Relaxed structures from a DFT study of P on Si's site next to Sn on Si's site in SiO2 (P3221)

They can include metastable forms, forms that only their symmetry keeps from distorting, and reference structures, such as a clean host or a free molecule. Many lattices were held, and may come from another functional. Learned potentials proposed many of the starting structures, and made any amorphous part.

A supercell with the defect (96 O, 1 P, 46 Si and 1 Sn atoms, charge +1), relaxed in r2SCAN:
144
Lattice="-12.2981 4.2602 0 -2.4596 -12.7805 0 7.3788 4.2602 10.8321" pbc="T T T"
Si -8.467 -6.27 0.027
Sn -13.361 -6.247 0.027
Si -10.99 -2.043 0.006
Si -1.159 -1.983 0.009
O -4.57 -10.259 0.612
O -2.135 -6.068 0.56
O -6.982 -6.023 0.606
O -9.537 -1.788 0.65
O -4.607 -1.775 0.624
O -11.992 2.523 0.631
O -7.079 2.537 0.619
O -11.637 -5.773 0.678
O -4.574 -6.8 1.143
O -11.995 -2.556 1.166
O -7.062 -2.495 1.168
O -2.157 -2.479 1.184
O -9.534 1.771 1.158
O -4.599 1.847 1.175
O -9.36 -6.802 1.277
O -2.198 -11.111 1.432
Si -1.165 -6.561 1.774
Si -6.035 -6.545 1.809
Si -8.519 -2.261 1.814
Si -3.632 -2.279 1.813
Si -10.998 2.003 1.795
Si -6.079 2.04 1.788
Si -3.71 -10.777 1.889
Si -10.82 -6.492 1.889
O -1.719 -7.963 2.368
O -6.565 -7.928 2.445
O -11.577 -7.84 2.363
O -4.136 -3.68 2.443
O 0.762 -3.644 2.423
O -6.584 0.638 2.408
O -9.02 -3.647 2.471
O -1.873 0.643 2.46
O -1.111 -5.431 2.927
O -3.67 -9.628 3.025
O -5.976 -5.436 2.981
O -3.634 -1.192 3.012
O -8.449 -1.131 2.972
O 1.363 -1.129 2.951
O -6.042 3.148 2.967
O -10.776 -5.476 3.141
Si -7.539 -8.506 3.605
Si -2.65 -8.509 3.59
Si -5.071 -4.267 3.629
Si -0.186 -4.268 3.575
Si -7.504 0.025 3.585
Si -10.018 4.306 3.562
Si -9.894 -4.241 3.69
Si -2.729 -0.023 3.652
O -8.456 -7.326 4.216
O -3.51 -7.285 4.175
O -1.124 -3.12 4.212
O -8.433 1.175 4.233
O 1.351 1.173 4.238
O -10.857 -3.1 4.294
O -6.011 -3.11 4.257
O -3.668 1.097 4.328
O -6.55 -0.579 4.747
O -9.05 3.697 4.708
O -1.712 -9.116 4.756
O -4.168 -4.857 4.836
O 0.743 -4.875 4.753
O -1.721 -0.618 4.765
O -4.184 3.635 4.796
O -8.927 -4.793 4.862
Si -3.599 -6.253 5.414
Si -8.492 -6.247 5.421
Si 1.297 -6.224 5.431
Si -6.043 -1.965 5.397
Si -1.158 -1.998 5.378
Si -8.544 2.32 5.363
Si 1.28 2.284 5.409
Si -3.666 2.255 5.452
O 0.317 -1.748 5.984
O 2.741 2.526 6.048
O -7.093 2.602 6.028
O -7.023 -6.103 6.058
O -2.148 -6.003 6.067
O -4.592 -1.764 6.072
O -9.56 -1.652 6.112
O -2.203 2.468 6.086
O -4.575 -6.894 6.538
O 2.773 -2.453 6.545
O 0.31 -6.754 6.591
O -2.113 -2.502 6.58
O -7.073 -2.39 6.582
O -4.67 1.779 6.643
O 0.279 1.773 6.571
O -7.074 6.035 6.552
Si -6.028 -6.662 7.195
Si -1.153 -6.52 7.232
Si -3.578 -2.307 7.214
Si -8.528 -2.199 7.211
Si 1.299 -2.229 7.173
Si -1.175 1.983 7.24
Si 3.766 2.032 7.194
Si -6.13 2.103 7.203
O -4.07 -3.738 7.786
O 0.78 -3.61 7.827
O -6.776 0.683 7.787
O -4.153 4.759 7.841
O -1.683 -7.906 7.859
O 3.271 -7.793 7.931
O -1.677 0.587 7.884
O 3.252 0.655 7.861
O 1.363 -1.109 8.339
O 3.858 3.171 8.338
O -5.922 -5.563 8.369
O -1.069 -5.402 8.399
O 3.853 -5.287 8.418
O -3.531 -1.222 8.426
O -1.1 3.11 8.401
O -6.092 3.109 8.451
Si -5.047 -4.341 8.925
Si 2.306 -8.485 9.039
Si -0.135 -4.24 9.008
Si 2.284 0.039 8.997
P -7.603 0.134 8.959
Si -0.167 4.271 9.027
Si -2.597 -0.049 9.054
Si -5.088 4.239 9.056
O -6.086 -3.177 9.368
O 3.762 -3.053 9.54
O 1.35 1.177 9.645
O -1.096 5.442 9.645
O 1.357 -7.357 9.687
O -1.074 -3.115 9.68
O -3.556 1.096 9.672
O -5.994 5.416 9.676
O -6.667 -0.304 10.078
O -4.175 -4.832 10.201
O 0.848 -4.832 10.151
O -1.658 -0.637 10.233
O 3.214 -0.599 10.171
O -4.163 3.599 10.21
O 0.766 3.671 10.206
O 5.695 3.658 10.193
Si 1.323 -6.216 10.829
Si 3.753 -1.955 10.82
Si 1.3 2.282 10.828
Si -1.165 6.551 10.822
